Relaxed point defects in LaAlCu2S4 (P3121)

Each is one defect in a periodic cell, named by the atoms that it adds and removes. Nearby atoms may have rearranged, and its site needn't be the most stable one. Unless it was free, the lattice is the bulk crystal's, which may come from another functional.

Cu in place of one S atom (Al9Cu19La9S35, charge -2, atomic moments summing to 0.5 μB), loosely relaxed in r2SCAN+rVV10:
72
Lattice="9.0889 5.2475 0 0 10.4949 0 0 0 14.9771" pbc="T T T"
Al 5.193 8.987 0.036
S 7.41 9.266 0.037
S 1.362 9.298 0.052
S 4.345 11.053 0.061
Cu 5.361 5.661 1.213
Cu 8.454 10.888 1.197
Cu 2.365 10.84 1.368
S 1.621 2.462 1.692
S 7.637 12.952 1.687
S 4.6 7.743 1.771
La 7.852 7.524 2.457
La 1.72 7.761 2.627
La 4.709 12.882 2.555
S 0.337 5.222 3.214
S 6.194 5.115 3.273
S 3.135 10.451 3.528
Cu 7.724 13.984 3.727
Cu 1.595 3.45 3.773
Cu 4.601 8.8 3.907
S 6.655 8.701 4.778
Al 7.968 10.58 4.863
S 6.492 12.276 4.866
S 0.424 1.804 4.971
S 3.466 3.41 4.976
Al 4.757 5.206 4.995
S 3.459 7.027 5.006
S 0.439 8.832 5.05
Al 1.888 10.617 5.537
Cu 5.659 10.357 6.05
Cu 7.627 7.04 6.204
Cu 1.534 7.088 6.169
S 6.159 5.364 6.717
S 0.052 5.452 6.734
Cu 3.825 11.199 7.147
La 7.643 13.292 7.429
La 1.513 2.997 7.512
La 4.691 8.038 7.599
Cu 7.06 10.312 8.042
Cu 1.742 10.392 8.013
S 4.499 2.711 8.196
S 1.626 8.115 8.223
S 7.638 8.056 8.247
Cu 5.276 4.834 8.76
S 1.341 1.151 9.931
Al 8.228 6.737 9.946
S 7.367 11.623 9.939
Al 5.159 11.954 9.925
S 1.246 4.735 10.001
S 7.314 4.678 9.95
Al 2.11 6.797 9.971
S 4.215 9.925 10.005
S 4.315 6.392 10.069
Cu 2.188 3.048 11.125
Cu 8.208 13.495 11.122
Cu 5.225 8.303 11.155
S 4.359 2.62 11.688
S 7.391 7.874 11.682
S 1.302 7.958 11.694
La 5.805 5.218 12.449
La 2.801 10.505 12.449
La 8.832 10.485 12.42
S 1.339 2.565 13.218
S 7.39 13.089 13.227
S 4.389 7.871 13.259
Cu 2.217 7.509 13.761
Cu 8.257 7.468 13.77
Cu 5.218 12.701 13.785
Al 2.164 3.74 14.923
S 1.312 5.801 14.882
S 4.371 4.052 14.965
S 7.371 5.787 14.956
Al 8.245 14.215 14.955

Cu in place of one La atom (Al9Cu19La8S36, charge -2), loosely relaxed in r2SCAN+rVV10:
72
Lattice="9.0889 5.2475 0 0 10.4949 0 0 0 14.9771" pbc="T T T"
Al 2.125 3.796 0.016
S 7.423 5.799 0.04
S 7.349 9.281 0.002
Al 8.264 14.215 0.041
S 4.343 4.053 0.069
S 1.311 5.871 0.086
S 1.362 9.222 0.126
S 4.403 11.088 0.112
Cu 2.353 10.926 1.146
Cu 5.395 5.631 1.231
Cu 8.358 10.858 1.217
S 1.514 2.456 1.699
S 4.608 7.703 1.726
S 7.585 12.933 1.739
La 7.712 7.648 2.445
La 4.693 12.823 2.436
La 1.677 7.649 2.483
S 0.12 5.123 3.288
S 6.239 5.166 3.305
S 3.147 10.368 3.259
Cu 1.537 3.421 3.776
Cu 4.572 8.682 3.787
Cu 7.601 13.925 3.793
S 0.416 1.775 5.031
S 3.429 3.505 4.98
Al 4.809 5.255 4.999
S 3.443 7.024 5.042
S 0.396 8.734 5.006
S 6.461 8.723 4.996
Al 1.762 10.494 4.977
Al 7.804 10.5 5
S 6.452 12.274 5.016
Cu 1.526 7.063 6.202
Cu 7.603 7.057 6.205
Cu 4.558 12.363 6.207
S 3.243 10.581 6.633
S 0.106 5.382 6.727
S 6.211 5.353 6.727
La 1.668 2.9 7.518
La 4.732 8.097 7.545
La 7.691 13.325 7.545
S 4.57 2.788 8.293
S 7.645 8.033 8.28
S 1.52 8.064 8.267
Cu 2.186 10.242 8.519
Cu 5.371 4.853 8.794
Cu 8.349 10.134 8.796
S 1.299 4.675 9.936
S 4.337 6.459 9.937
S 4.348 9.911 9.94
S 1.361 1.233 9.981
S 7.403 4.681 9.964
Al 2.126 6.744 9.971
Al 8.238 6.75 10.007
S 7.329 11.692 10.012
Al 5.1 12.012 10.073
Cu 2.265 9.682 10.882
Cu 2.251 3.04 11.198
Cu 5.183 8.242 11.206
Cu 8.219 13.495 11.204
S 4.419 2.817 11.72
S 1.32 7.859 11.722
S 7.384 7.891 11.704
La 5.847 5.241 12.519
La 8.851 10.465 12.533
S 1.28 2.819 13.222
S 4.42 7.68 13.291
S 7.397 13.093 13.297
Cu 2.237 7.51 13.783
Cu 8.256 7.467 13.788
Cu 5.189 12.742 13.809
Al 5.109 9 14.937

Cu in place of one La atom (Al9Cu19La8S36, charge -1, atomic moments summing to 0.9 μB), loosely relaxed in r2SCAN+rVV10:
72
Lattice="9.0889 5.2475 0 0 10.4949 0 0 0 14.9771" pbc="T T T"
Al 2.138 3.798 0.011
S 7.419 5.797 0.041
S 7.357 9.288 0
S 4.361 4.039 0.051
S 1.324 5.873 0.077
S 1.377 9.227 0.109
S 4.408 11.09 0.117
Al 8.269 14.219 0.055
Cu 2.346 10.931 1.137
Cu 5.386 5.629 1.222
Cu 8.374 10.862 1.21
S 1.538 2.468 1.699
S 4.607 7.701 1.724
S 7.585 12.927 1.737
La 1.664 7.647 2.497
La 7.709 7.646 2.47
La 4.691 12.84 2.476
S 0.117 5.118 3.287
S 6.222 5.151 3.298
S 3.138 10.366 3.254
Cu 1.536 3.42 3.78
Cu 4.565 8.683 3.786
Cu 7.598 13.92 3.791
S 0.404 1.773 5.018
S 3.42 3.507 4.992
Al 4.802 5.256 5.001
S 3.433 7.023 5.029
S 0.388 8.736 5.009
S 6.453 8.725 4.996
Al 1.756 10.495 4.976
Al 7.799 10.499 4.998
S 6.444 12.272 5.008
Cu 1.523 7.063 6.195
Cu 7.597 7.062 6.204
Cu 4.557 12.362 6.207
S 3.235 10.585 6.635
S 0.099 5.388 6.728
S 6.199 5.362 6.731
La 1.664 2.912 7.484
La 4.724 8.093 7.515
La 7.684 13.323 7.52
S 4.57 2.787 8.296
S 7.641 8.037 8.282
S 1.532 8.056 8.266
Cu 2.161 10.239 8.508
Cu 5.364 4.854 8.799
Cu 8.358 10.132 8.801
S 1.306 4.67 9.942
S 1.362 1.231 9.985
S 7.398 4.673 9.971
S 4.35 6.467 9.955
Al 2.134 6.734 9.965
Al 8.229 6.744 9.997
S 4.33 9.915 9.973
S 7.338 11.688 10.023
Al 5.105 12.015 10.072
Cu 2.226 9.702 10.876
Cu 2.255 3.028 11.2
Cu 5.209 8.274 11.219
Cu 8.248 13.494 11.203
S 4.419 2.816 11.724
S 1.336 7.858 11.729
S 7.385 7.861 11.727
La 5.84 5.241 12.522
La 8.846 10.451 12.535
S 1.282 2.811 13.22
S 4.424 7.698 13.283
S 7.403 13.109 13.288
Cu 2.255 7.522 13.784
Cu 8.275 7.471 13.814
Cu 5.205 12.699 13.781
Al 5.117 8.999 14.949

Cu in place of one Al atom (Al8Cu19La9S36, charge -2), relaxed in r2SCAN+rVV10:
72
Lattice="9.0889 5.2475 0 0 10.4949 0 0 0 14.9771" pbc="T T T"
S 4.353 4.002 0.007
S 7.365 5.78 0.001
Al 5.184 8.938 0.016
S 1.327 9.271 0.014
S 7.39 9.257 0.038
Al 8.211 14.206 0.009
Cu 5.363 5.595 1.213
Cu 2.375 10.85 1.206
Cu 8.41 10.882 1.217
S 1.57 2.436 1.711
S 4.565 7.655 1.714
S 7.57 12.929 1.704
La 4.653 12.777 2.506
La 7.734 7.589 2.566
La 1.648 7.881 2.714
S 6.182 5.101 3.283
S 0.189 5.171 3.271
S 3.194 10.39 3.268
Cu 4.622 8.722 3.735
Cu 1.513 3.402 3.806
Cu 7.575 13.867 3.791
S 0.307 1.749 4.905
S 3.435 3.457 4.961
Al 4.771 5.249 4.992
S 3.434 7.043 5.015
S 6.446 8.773 4.985
Cu 1.72 10.497 4.99
Al 7.878 10.495 4.989
S 6.436 12.212 4.977
S 0.306 8.747 5.067
Cu 1.511 7.092 6.164
Cu 7.576 7.114 6.181
Cu 4.607 12.267 6.221
S 0.177 5.336 6.715
S 6.178 5.398 6.704
S 3.194 10.597 6.715
La 1.646 2.595 7.27
La 7.736 13.374 7.414
La 4.654 8.195 7.481
S 4.581 2.833 8.257
S 1.578 8.059 8.265
S 7.583 8.059 8.269
Cu 5.366 4.897 8.774
Cu 2.382 10.141 8.78
Cu 8.415 10.108 8.771
S 1.33 1.22 9.974
S 1.291 4.714 10.033
S 7.367 4.718 9.981
S 4.353 6.487 9.983
Al 2.14 6.771 9.988
Al 8.213 6.787 9.973
S 4.359 9.976 10.033
S 7.393 11.726 9.957
Al 5.187 12.055 9.967
Cu 2.191 3.034 11.19
Cu 5.229 8.287 11.199
Cu 8.252 13.539 11.162
S 4.37 2.705 11.698
S 7.402 7.913 11.717
S 1.339 7.956 11.7
La 5.809 5.243 12.477
La 2.772 10.493 12.478
La 8.839 10.492 12.479
S 7.401 13.082 13.24
S 1.339 2.545 13.259
S 4.371 7.795 13.259
Cu 2.197 7.463 13.771
Cu 8.258 7.454 13.799
Cu 5.233 12.702 13.761
S 1.29 5.788 14.932
S 4.354 11.017 14.928
Al 2.14 3.729 14.973

Cu in place of one Al atom (Al8Cu19La9S36, charge -1, atomic moments summing to 0.9 μB), relaxed in r2SCAN+rVV10:
72
Lattice="9.0889 5.2475 0 0 10.4949 0 0 0 14.9771" pbc="T T T"
S 4.352 4.001 0.005
S 7.368 5.782 0.01
Al 5.181 8.943 0.007
S 1.328 9.268 0.011
S 7.388 9.256 0.035
Al 8.21 14.208 0.006
Cu 5.362 5.589 1.209
Cu 2.372 10.842 1.206
Cu 8.405 10.881 1.212
S 1.579 2.434 1.71
S 4.576 7.654 1.708
S 7.591 12.93 1.713
La 7.721 7.594 2.535
La 4.65 12.781 2.484
La 1.667 7.812 2.641
S 0.168 5.137 3.266
S 6.164 5.09 3.282
S 3.188 10.361 3.259
Cu 4.614 8.704 3.739
Cu 1.498 3.382 3.814
Cu 7.584 13.883 3.801
S 0.304 1.732 4.923
S 3.425 3.453 4.967
Al 4.755 5.252 4.994
S 3.42 7.046 5.011
S 6.443 8.766 4.986
Cu 1.746 10.517 5.006
Al 7.865 10.494 4.987
S 6.447 12.232 4.981
S 0.31 8.786 5.056
Cu 1.474 7.123 6.141
Cu 7.583 7.112 6.188
Cu 4.611 12.289 6.226
S 0.163 5.371 6.716
S 6.168 5.405 6.707
S 3.213 10.608 6.726
La 1.637 2.652 7.327
La 4.674 8.172 7.495
La 7.731 13.387 7.464
S 4.578 2.829 8.261
S 1.589 8.063 8.259
S 7.603 8.062 8.27
Cu 5.359 4.896 8.774
Cu 2.384 10.141 8.775
Cu 8.417 10.112 8.773
S 1.332 1.219 9.971
S 1.298 4.709 10.017
S 7.367 4.711 9.97
S 4.353 6.482 9.985
Al 2.142 6.77 9.99
Al 8.213 6.779 9.979
S 4.363 9.965 10.023
S 7.393 11.729 9.954
Al 5.186 12.045 9.976
Cu 2.192 3.034 11.187
Cu 5.233 8.284 11.197
Cu 8.253 13.539 11.164
S 4.37 2.701 11.698
S 7.402 7.906 11.718
S 1.339 7.955 11.699
La 5.808 5.246 12.479
La 2.78 10.492 12.477
La 8.851 10.49 12.482
S 7.4 13.083 13.239
S 1.34 2.546 13.255
S 4.369 7.798 13.254
Cu 2.197 7.46 13.769
Cu 8.26 7.453 13.799
Cu 5.233 12.701 13.761
S 1.295 5.795 14.949
S 4.353 11.022 14.937
Al 2.138 3.732 14.966

Al in place of one S atom (Al10Cu18La9S35, charge +1), loosely relaxed in r2SCAN+rVV10:
72
Lattice="9.0889 5.2475 0 0 10.4949 0 0 0 14.9771" pbc="T T T"
S 7.368 5.791 0.037
Al 5.164 8.987 0.012
Al 8.233 14.219 0.03
S 4.329 11.056 0.079
S 1.363 9.224 0.16
Cu 5.312 5.665 1.214
Cu 8.384 10.852 1.154
Cu 2.349 10.896 1.276
S 1.576 2.452 1.715
S 7.569 12.896 1.687
S 4.562 7.763 1.774
La 7.701 7.611 2.432
La 4.677 12.948 2.447
La 1.612 7.496 2.524
S 0.07 5.103 3.254
S 6.159 5.111 3.268
S 3.131 10.549 3.701
Cu 7.595 13.92 3.705
Cu 1.545 3.478 3.752
Cu 4.456 8.733 3.873
S 0.241 1.876 4.886
S 6.42 12.242 4.88
S 3.395 3.472 4.998
Al 4.772 5.233 4.997
S 3.408 6.984 5.007
S 0.333 8.686 4.955
S 6.419 8.698 4.987
Al 7.778 10.465 4.991
Al 1.435 10.587 5.39
Al 4.114 10.421 5.917
Cu 7.564 7.022 6.231
Cu 1.524 7.06 6.182
Cu 4.877 12.686 6.329
S 6.187 5.287 6.734
S 0.043 5.453 6.73
La 1.538 2.967 7.459
La 7.916 13.392 7.558
La 4.827 7.878 7.661
Cu 2.179 10.378 7.661
S 1.76 8.134 8.2
S 7.687 8.026 8.281
S 4.417 2.786 8.355
Cu 5.365 4.796 8.829
Cu 8.392 10.123 8.819
S 1.449 1.096 9.761
S 4.326 9.87 9.926
S 1.322 4.732 9.974
S 7.41 4.663 9.951
Al 8.345 6.701 9.963
Al 2.175 6.817 9.993
S 7.373 11.717 9.972
Al 5.157 11.925 9.978
S 4.365 6.354 10.099
Cu 2.165 2.934 11.061
Cu 5.279 8.271 11.156
Cu 8.254 13.502 11.184
S 4.354 2.571 11.723
S 7.445 7.817 11.683
S 1.334 7.933 11.717
La 2.832 10.467 12.419
La 5.845 5.213 12.489
La 8.813 10.456 12.453
S 1.342 2.539 13.19
S 4.378 7.865 13.243
S 7.401 13.098 13.262
Cu 8.272 7.428 13.784
Cu 2.205 7.475 13.802
Cu 5.229 12.704 13.823
Al 2.142 3.693 14.919
S 1.298 5.767 14.949
S 7.378 9.256 14.944
S 4.345 4.066 14.954

Al in place of one S atom (Al10Cu18La9S35, charge +3), loosely relaxed in r2SCAN+rVV10:
72
Lattice="9.0889 5.2475 0 0 10.4949 0 0 0 14.9771" pbc="T T T"
S 1.401 9.316 0.025
Al 8.278 14.245 0.023
S 4.412 11.059 0.056
Cu 5.386 5.609 1.156
Cu 8.472 10.881 1.158
Cu 2.393 10.885 1.288
S 1.626 2.485 1.693
S 4.612 7.676 1.681
S 7.713 12.949 1.738
La 7.779 7.586 2.432
La 4.768 12.877 2.44
La 1.693 7.639 2.49
S 6.185 5.052 3.226
S 0.178 5.157 3.257
S 3.242 10.361 3.382
Cu 1.577 3.479 3.769
Cu 4.594 8.591 3.789
Cu 7.615 13.854 3.859
Al 4.797 5.124 4.947
S 6.513 8.712 4.93
Al 7.768 10.569 4.892
S 0.437 1.829 4.952
S 3.445 3.325 4.999
S 3.454 6.917 4.98
S 6.309 12.233 5.029
S 0.43 8.866 5.062
Al 1.872 10.626 5.114
Cu 7.668 7.05 6.124
Cu 1.544 7.131 6.078
Cu 3.768 11.831 6.405
S 6.254 5.35 6.641
S 0.039 5.579 6.684
La 1.558 3.271 7.32
La 4.943 7.87 7.357
La 7.671 13.313 7.366
S 4.577 2.685 8.136
S 7.726 8.116 8.174
S 1.779 8.243 8.162
Al 2.73 10.438 8.197
Cu 5.33 4.8 8.634
Cu 8.422 10.206 8.775
S 1.463 1.275 9.709
S 4.417 9.935 9.675
Cu 0.693 9.568 9.8
S 7.431 4.699 9.867
S 4.441 6.382 9.926
Al 8.249 6.802 9.875
Al 5.224 12.033 9.924
S 1.348 4.801 9.953
Al 2.271 6.846 9.962
S 7.414 11.738 10
Cu 5.257 8.259 11.015
Cu 2.226 3.115 11.157
Cu 8.243 13.528 11.214
S 7.435 7.884 11.629
S 1.417 8.091 11.608
S 4.381 2.588 11.681
La 5.825 5.233 12.531
La 8.788 10.464 12.498
La 2.868 10.561 12.608
S 4.417 7.955 13.142
S 1.343 2.579 13.182
S 7.439 13.117 13.263
Cu 8.267 7.466 13.743
Cu 2.285 7.539 13.775
Cu 5.27 12.697 13.771
Al 2.169 3.75 14.915
S 4.383 4.043 14.899
S 1.342 5.834 14.866
S 7.406 5.81 14.96
Al 5.228 8.973 14.965
S 7.436 9.277 14.963

Al in place of one S atom (Al10Cu18La9S35, charge -1), loosely relaxed in r2SCAN+rVV10:
72
Lattice="9.0889 5.2475 0 0 10.4949 0 0 0 14.9771" pbc="T T T"
S 1.285 5.817 0.032
S 7.397 5.821 0.037
Al 5.168 8.975 0.015
S 4.331 11.053 0.009
Al 8.252 14.254 0.034
S 1.373 9.282 0.1
Cu 5.359 5.664 1.223
Cu 8.343 10.899 1.18
Cu 2.379 10.883 1.331
S 1.552 2.477 1.686
S 7.626 12.979 1.74
S 4.586 7.746 1.771
La 4.733 12.958 2.357
La 7.718 7.672 2.519
La 1.655 7.646 2.607
S 0.018 5.193 3.276
S 6.246 5.153 3.269
S 3.147 10.493 3.463
Cu 1.411 3.506 3.733
Cu 4.527 8.771 3.842
Cu 7.603 13.88 3.863
S 3.343 3.649 4.802
S 0.335 1.794 4.919
Al 4.803 5.31 4.948
S 3.439 7.074 5.047
S 6.442 8.706 4.999
S 0.437 8.81 5.03
Al 7.671 10.554 4.989
S 6.291 12.316 5.029
Cu 3.905 11.995 5.072
Al 1.81 10.665 5.528
Cu 7.597 7.024 6.209
Cu 1.511 7.075 6.181
S 6.163 5.299 6.72
S 0.025 5.446 6.688
Al 4.02 10.937 7.118
La 1.662 2.878 7.319
La 7.8 13.32 7.471
La 4.811 7.975 7.675
Cu 1.784 10.347 8.019
S 4.599 13.011 8.239
S 7.719 7.988 8.283
S 1.68 8.051 8.265
Cu 5.321 4.726 8.765
Cu 8.395 10.106 8.769
S 7.38 4.626 9.923
S 1.329 4.673 9.934
S 1.399 1.058 9.999
Al 2.167 6.748 10.007
Al 8.305 6.676 9.985
S 7.418 11.658 10.04
S 4.362 6.301 10.079
S 4.341 9.845 10.141
Al 5.205 11.892 10.075
Cu 2.198 2.969 11.097
Cu 5.28 8.184 11.238
Cu 8.259 13.513 11.195
S 4.375 2.64 11.721
S 7.445 7.804 11.71
S 1.338 7.878 11.735
La 5.874 5.217 12.495
La 2.788 10.468 12.468
La 8.868 10.454 12.458
S 1.355 2.624 13.215
S 4.379 7.772 13.301
S 7.416 13.11 13.286
Cu 2.2 7.477 13.828
Cu 8.298 7.465 13.809
Cu 5.236 12.731 13.815
S 4.348 4.108 14.935
S 7.373 9.293 14.946
Al 2.137 3.761 14.956

Al in place of one S atom (Al10Cu18La9S35, charge -3), loosely relaxed in r2SCAN+rVV10:
72
Lattice="9.0889 5.2475 0 0 10.4949 0 0 0 14.9771" pbc="T T T"
Al 2.14 3.72 0.006
Al 8.225 14.267 0.016
Cu 5.294 5.614 1.16
Cu 8.358 10.961 1.214
Cu 2.289 10.858 1.312
S 1.58 2.468 1.729
S 4.538 7.674 1.671
S 7.726 13.103 1.815
La 7.649 7.623 2.458
La 1.601 7.704 2.52
La 4.747 12.879 2.538
S 5.994 4.975 3.217
S 0.125 5.173 3.262
S 3.285 10.328 3.289
Cu 8.333 15.236 3.534
Cu 4.629 8.587 3.765
Cu 1.288 3.264 3.885
Al 0.13 1.398 4.806
S 3.34 3.334 4.932
Al 4.655 5.132 4.965
S 3.364 6.936 4.958
S 0.464 8.589 5.022
S 6.442 8.654 5.031
Al 7.799 10.438 4.987
S 6.511 12.274 4.984
Al 1.962 10.359 5.131
Cu 4.653 12.257 6.187
Cu 1.548 6.923 6.26
Cu 7.58 6.932 6.396
S 0.103 5.277 6.726
S 5.992 5.341 6.739
S 3.461 10.425 6.782
La 1.533 2.601 7.155
La 7.739 13.399 7.37
La 4.669 7.937 7.499
S 4.529 2.74 8.255
S 1.556 8.001 8.29
S 7.461 8.057 8.357
Cu 5.277 4.788 8.836
Cu 2.379 10.076 8.767
Cu 8.38 10.081 8.79
S 1.306 1.168 9.939
S 7.327 4.686 9.966
Al 2.096 6.733 10.024
Al 8.195 6.743 9.978
S 7.38 11.727 9.955
Al 5.169 11.987 9.952
S 1.24 4.686 10.056
S 4.301 6.391 10.071
S 4.334 9.917 10.073
Cu 2.169 2.976 11.143
Cu 5.23 8.224 11.196
Cu 8.208 13.533 11.187
S 4.348 2.636 11.685
S 1.299 7.95 11.708
S 7.393 7.871 11.728
La 5.786 5.221 12.475
La 2.76 10.507 12.468
La 8.795 10.497 12.471
S 1.324 2.575 13.249
S 4.341 7.821 13.261
S 7.385 13.095 13.277
Cu 2.168 7.468 13.772
Cu 8.252 7.515 13.83
Cu 5.224 12.672 13.759
S 4.346 4.016 14.906
S 1.281 5.792 14.943
S 7.312 5.809 14.914
S 1.34 9.331 14.933
S 7.354 9.369 14.931
Al 5.155 8.985 14.971
S 4.301 11.043 14.961

Al in place of one S atom (Al10Cu18La9S35, charge +2, atomic moments summing to 0.5 μB), loosely relaxed in r2SCAN+rVV10:
72
Lattice="9.0889 5.2475 0 0 10.4949 0 0 0 14.9771" pbc="T T T"
S 7.372 5.777 0.033
S 7.355 9.248 0.005
S 4.329 11.06 0.066
Al 8.212 14.193 0.06
S 1.339 9.186 0.18
Cu 2.272 10.999 1.015
Cu 5.341 5.607 1.214
Cu 8.37 10.849 1.169
S 1.567 2.463 1.746
S 4.536 7.678 1.687
S 7.567 12.882 1.755
La 7.735 7.559 2.399
La 4.653 12.958 2.391
La 1.593 7.471 2.532
S 0.054 5.061 3.272
S 6.174 5.085 3.281
S 3.21 10.463 3.598
Cu 4.501 8.569 3.734
Cu 1.485 3.417 3.844
Cu 7.635 13.922 3.772
S 0.294 1.783 4.981
S 3.396 3.427 4.998
Al 4.775 5.181 5.004
S 3.419 6.945 5.003
Al 7.818 10.479 5.024
S 6.31 12.163 4.999
S 0.361 8.731 5.05
S 6.383 8.727 5.066
Al 1.673 10.562 5.371
Al 4.557 10.315 5.52
Cu 1.552 7.07 6.214
Cu 7.595 6.991 6.279
Cu 4.627 12.529 6.416
S 6.2 5.268 6.738
S 0.057 5.479 6.765
La 1.526 2.997 7.542
Cu 2.992 10.298 7.467
La 7.91 13.409 7.633
La 4.821 7.776 7.681
S 1.797 8.226 8.179
S 7.656 8.052 8.299
S 4.374 2.84 8.403
Cu 5.37 4.82 8.831
Cu 8.355 10.151 8.835
S 1.385 1.191 9.833
S 4.261 9.942 9.782
S 7.383 4.705 9.987
S 1.287 4.788 9.985
Al 8.294 6.763 10.024
Al 2.144 6.878 9.979
S 7.34 11.736 10.003
Al 5.13 11.975 9.996
S 4.325 6.355 10.099
Cu 2.114 3.009 11.107
Cu 5.185 8.321 11.07
Cu 8.216 13.528 11.202
S 4.31 2.583 11.749
S 7.355 7.896 11.702
S 1.299 7.984 11.703
La 2.77 10.511 12.386
La 5.799 5.233 12.498
La 8.791 10.486 12.477
S 1.295 2.572 13.222
S 4.337 7.913 13.187
S 7.382 13.094 13.285
Cu 8.22 7.442 13.775
Cu 2.178 7.492 13.77
Cu 5.214 12.711 13.82
Al 2.108 3.72 14.943
S 4.319 4.062 14.949
S 1.283 5.796 14.965
Al 5.139 8.983 14.957

Al in place of one S atom (Al10Cu18La9S35, charge -2, atomic moments summing to 0.4 μB), loosely relaxed in r2SCAN+rVV10:
72
Lattice="9.0889 5.2475 0 0 10.4949 0 0 0 14.9771" pbc="T T T"
S 1.284 5.817 0.033
S 7.4 5.824 0.039
Al 5.176 8.976 0.015
S 4.338 11.052 0.011
Al 8.252 14.257 0.024
S 1.371 9.284 0.089
Cu 5.358 5.665 1.225
Cu 8.342 10.898 1.189
Cu 2.378 10.884 1.324
S 1.553 2.482 1.68
S 7.615 12.981 1.72
S 4.58 7.746 1.763
La 4.724 12.946 2.385
La 7.724 7.675 2.531
La 1.655 7.661 2.611
S 0.023 5.206 3.282
S 6.243 5.163 3.269
S 3.13 10.489 3.457
Cu 1.416 3.517 3.728
Cu 4.522 8.779 3.83
Cu 7.59 13.882 3.839
S 3.349 3.628 4.802
S 0.32 1.806 4.898
Al 4.796 5.301 4.953
S 3.435 7.068 5.026
S 6.442 8.709 4.967
S 0.432 8.785 4.986
Al 7.665 10.559 4.996
S 6.283 12.32 5.009
Cu 3.875 11.953 5.103
Al 1.756 10.65 5.557
Cu 7.592 7.048 6.212
Cu 1.511 7.067 6.175
S 6.16 5.323 6.715
S 0.027 5.435 6.688
Al 4.016 10.935 7.181
La 1.662 2.786 7.356
La 7.834 13.358 7.478
La 4.78 8 7.669
Cu 1.738 10.333 8.002
S 4.628 13.05 8.241
S 1.692 8.037 8.259
S 7.703 7.988 8.292
Cu 5.327 4.757 8.759
Cu 8.396 10.103 8.763
S 1.33 4.666 9.942
S 1.405 1.039 9.999
S 7.357 4.632 9.965
Al 2.181 6.735 9.998
Al 8.311 6.666 9.979
S 7.429 11.659 10.045
S 4.377 6.321 10.095
Al 5.215 11.902 10.064
S 4.339 9.86 10.15
Cu 2.205 2.956 11.095
Cu 8.271 13.509 11.199
Cu 5.292 8.215 11.265
S 4.384 2.651 11.717
S 7.459 7.819 11.704
S 1.349 7.869 11.729
La 8.877 10.453 12.45
La 5.89 5.215 12.492
La 2.79 10.467 12.461
S 1.362 2.622 13.216
S 4.386 7.765 13.31
S 7.42 13.103 13.285
Cu 2.203 7.472 13.823
Cu 8.3 7.461 13.797
Cu 5.237 12.726 13.805
S 4.354 4.099 14.944
S 7.38 9.289 14.95
Al 2.143 3.764 14.954

Al in place of one Cu atom (Al10Cu17La9S36, charge +2), loosely relaxed in r2SCAN+rVV10:
72
Lattice="9.0889 5.2475 0 0 10.4949 0 0 0 14.9771" pbc="T T T"
S 1.293 5.795 0.01
S 7.372 5.791 0.028
S 1.326 9.263 0.039
S 7.386 9.264 0.018
Al 8.205 14.212 0.016
Cu 5.34 5.611 1.178
Cu 8.393 10.837 1.23
Cu 2.346 10.858 1.218
S 1.584 2.449 1.72
S 4.596 7.687 1.714
S 7.608 12.902 1.727
La 4.707 12.891 2.297
La 1.696 7.579 2.453
La 7.709 7.6 2.456
S 6.18 5.083 3.241
S 0.131 5.129 3.316
S 3.243 10.426 3.281
Cu 1.498 3.394 3.797
Cu 4.557 8.658 3.782
Cu 7.628 13.929 3.761
Al 1.748 10.514 4.912
S 0.376 1.768 5.01
S 3.428 3.457 5.001
Al 4.839 5.247 4.988
S 3.444 6.977 4.99
S 0.429 8.718 4.966
S 6.431 8.731 5.013
Al 7.816 10.459 5.035
S 6.446 12.295 5.099
Cu 1.568 7.06 6.179
Cu 7.582 7.073 6.207
Al 4.506 12.366 6.18
S 6.234 5.339 6.713
S 3.184 10.641 6.68
S 0.104 5.44 6.761
La 4.715 8.002 7.527
La 1.451 2.948 7.581
La 7.95 13.457 7.603
S 4.538 2.788 8.236
S 1.687 8.056 8.248
S 7.61 8.064 8.283
Cu 5.381 4.852 8.761
Cu 2.358 10.145 8.795
Cu 8.351 10.15 8.821
S 4.359 9.922 9.95
S 1.315 1.228 9.957
S 1.283 4.72 9.997
S 7.37 4.695 9.974
S 4.371 6.417 9.996
Al 2.171 6.768 10.019
Al 8.193 6.768 10.014
S 7.378 11.764 9.968
Al 5.173 11.989 9.992
Cu 2.165 3.04 11.17
Cu 5.209 8.266 11.176
Cu 8.257 13.545 11.196
S 4.344 2.674 11.67
S 1.33 7.921 11.715
S 7.376 7.911 11.724
La 5.803 5.251 12.497
La 2.753 10.48 12.483
La 8.804 10.496 12.506
S 1.315 2.573 13.236
S 4.345 7.834 13.244
S 7.385 13.091 13.252
Cu 5.212 12.708 13.747
Cu 8.247 7.446 13.793
Cu 2.184 7.459 13.796
S 4.332 4.047 14.924
S 4.333 11.044 14.945
Al 2.12 3.722 14.954
Al 5.176 8.968 14.965
